Relaxed surfaces of SnMgI4 (P2/c)

Miller indices refer to the conventional cell with roughly a = 6.9 Å, b = 8.8 Å, c = 7.5 Å, beta = 89.5°. A slab's termination, or an adsorbate's site, needn't be the most stable one. Unless it was free, the lattice is the bulk crystal's, which may come from another functional.

A (100) slab (16 I, 4 Mg and 4 Sn atoms), relaxed in r2SCAN+rVV10:
24
Lattice="7.4339 0 0 0 8.7871 0 0 0 24.8536" pbc="T T F"
I 6.677 1.288 7.142
I 2.96 7.499 7.142
I 3.173 3.422 7.252
I 6.89 5.365 7.252
Sn 1.85 1.115 8.934
Mg 5.577 3.333 8.944
Mg 1.86 5.455 8.944
Sn 5.567 7.673 8.934
I 0.554 3.417 10.634
I 4.271 5.37 10.634
I 4.449 1.279 10.728
I 0.732 7.508 10.728
I 6.865 1.279 14.125
I 3.148 7.508 14.125
I 3.325 3.417 14.219
I 7.042 5.37 14.219
Sn 2.03 1.115 15.92
Mg 5.737 3.333 15.909
Mg 2.02 5.455 15.909
Sn 5.747 7.673 15.92
I 0.707 3.422 17.602
I 4.424 5.365 17.602
I 4.637 1.288 17.711
I 0.92 7.499 17.711

A (101) slab (24 I, 6 Mg and 6 Sn atoms), relaxed in r2SCAN+rVV10:
36
Lattice="8.7871 0 0 0 10.0579 0 0 0 28.2065" pbc="T T F"
I 1.32 9.446 7.228
I 5.224 9.342 7.437
Sn 7.605 1.532 7.653
I 5.222 3.396 7.958
Mg 3.233 1.402 8.122
I 1.179 3.384 8.157
I 7.461 6.679 9.675
I 3.354 6.588 9.969
Sn 1.081 8.677 10.242
Mg 5.415 8.699 10.222
I 7.476 0.824 10.554
I 3.365 0.709 10.842
I 1.278 3.957 12.34
I 5.342 3.912 12.498
Mg 3.314 6.03 12.846
Sn 7.675 6.003 12.794
I 5.403 8.147 13.105
I 1.248 8.056 13.387
I 7.539 1.312 14.82
I 3.384 1.22 15.101
Mg 5.473 3.337 15.361
Sn 1.112 3.364 15.412
I 3.445 5.455 15.709
I 7.509 5.411 15.867
I 5.422 8.658 17.364
I 1.311 8.544 17.652
Mg 3.372 0.669 17.985
Sn 7.706 0.691 17.965
I 5.433 2.78 18.238
I 1.326 2.688 18.532
I 7.608 5.983 20.049
Mg 5.554 7.966 20.084
I 3.566 5.972 20.249
Sn 1.182 7.836 20.554
I 3.563 0.026 20.769
I 7.467 9.98 20.978

A (10-1) slab (24 I, 6 Mg and 6 Sn atoms), relaxed in r2SCAN+rVV10:
36
Lattice="8.7871 0 0 0 10.2958 0 0 0 31.1126" pbc="T T F"
I 3.553 4.025 7.305
I 7.598 4.32 7.312
Sn 1.176 3.922 9.174
Mg 5.537 4.444 9.259
I 1.317 6.897 9.612
I 5.395 7.231 9.662
I 7.464 3.781 11.376
I 3.552 3.958 11.427
Mg 3.357 6.806 11.78
Sn 7.69 6.827 11.8
I 3.368 9.746 12.12
I 7.5 10.02 12.23
I 1.294 6.458 13.85
I 5.403 6.713 13.914
Sn 1.097 9.604 14.295
Mg 5.454 9.626 14.278
I 5.357 2.227 14.712
I 1.281 2.414 14.732
I 7.506 9.231 16.381
I 3.43 9.418 16.401
Mg 3.333 2.019 16.834
Sn 7.69 2.04 16.817
I 3.384 4.931 17.198
I 7.493 5.187 17.263
I 1.287 1.624 18.883
I 5.419 1.899 18.993
Sn 1.097 4.818 19.313
Mg 5.43 4.838 19.332
I 5.235 7.686 19.686
I 1.323 7.863 19.737
I 3.392 4.413 21.451
I 7.47 4.748 21.5
Mg 3.25 7.2 21.853
Sn 7.611 7.722 21.938
I 1.189 7.325 23.801
I 5.234 7.619 23.808

A (010) slab (16 I, 4 Mg and 4 Sn atoms), relaxed in r2SCAN+rVV10:
24
Lattice="7.4339 0 0 -0.1629 6.9494 0 0 0 29.953" pbc="T T F"
I 7.182 1.397 6.92
I 3.806 5.552 6.92
Mg 1.858 0 7.883
Sn 5.575 0 9.212
I 3.091 1.939 9.466
I 0.464 5.011 9.466
Sn 1.858 0 11.802
I 6.68 1.753 11.815
I 4.308 5.197 11.815
Mg 5.575 0 13.842
I 3.146 1.692 14.037
I 0.408 5.257 14.037
I 6.863 1.692 15.916
I 4.125 5.257 15.916
Mg 1.858 0 16.111
I 2.963 1.753 18.138
I 0.591 5.197 18.138
Sn 5.575 0 18.151
I 6.807 1.939 20.487
I 4.181 5.011 20.487
Sn 1.858 0 20.741
Mg 5.575 0 22.07
I 3.465 1.397 23.033
I 0.089 5.552 23.033

A (100) slab (24 I, 6 Mg and 6 Sn atoms), relaxed in r2SCAN+rVV10 with the first 12 atoms held:
36
Lattice="7.4339 0 0 0 8.7871 0 0 0 31.8029" pbc="T T F"
I 6.857 1.282 14.109
I 3.14 7.505 14.109
I 3.324 3.423 14.214
I 7.041 5.364 14.214
Sn 2.021 1.114 15.901
Mg 5.738 3.328 15.901
Mg 2.021 5.459 15.901
Sn 5.738 7.673 15.901
I 0.719 3.423 17.589
I 4.436 5.364 17.589
I 4.62 1.282 17.694
I 0.903 7.505 17.694
I 6.677 1.288 7.142
I 2.96 7.499 7.142
I 3.173 3.422 7.252
I 6.89 5.365 7.252
Sn 1.85 1.115 8.934
Mg 5.577 3.333 8.944
Mg 1.86 5.455 8.944
Sn 5.567 7.673 8.934
I 0.554 3.417 10.634
I 4.271 5.37 10.634
I 4.449 1.279 10.728
I 0.732 7.508 10.728
I 7.028 1.279 21.074
I 3.311 7.508 21.074
I 3.488 3.417 21.169
I 7.205 5.37 21.169
Sn 2.192 1.115 22.869
Mg 5.9 3.333 22.859
Mg 2.183 5.455 22.859
Sn 5.909 7.673 22.869
I 0.87 3.422 24.551
I 4.586 5.365 24.551
I 4.8 1.288 24.661
I 1.083 7.499 24.661
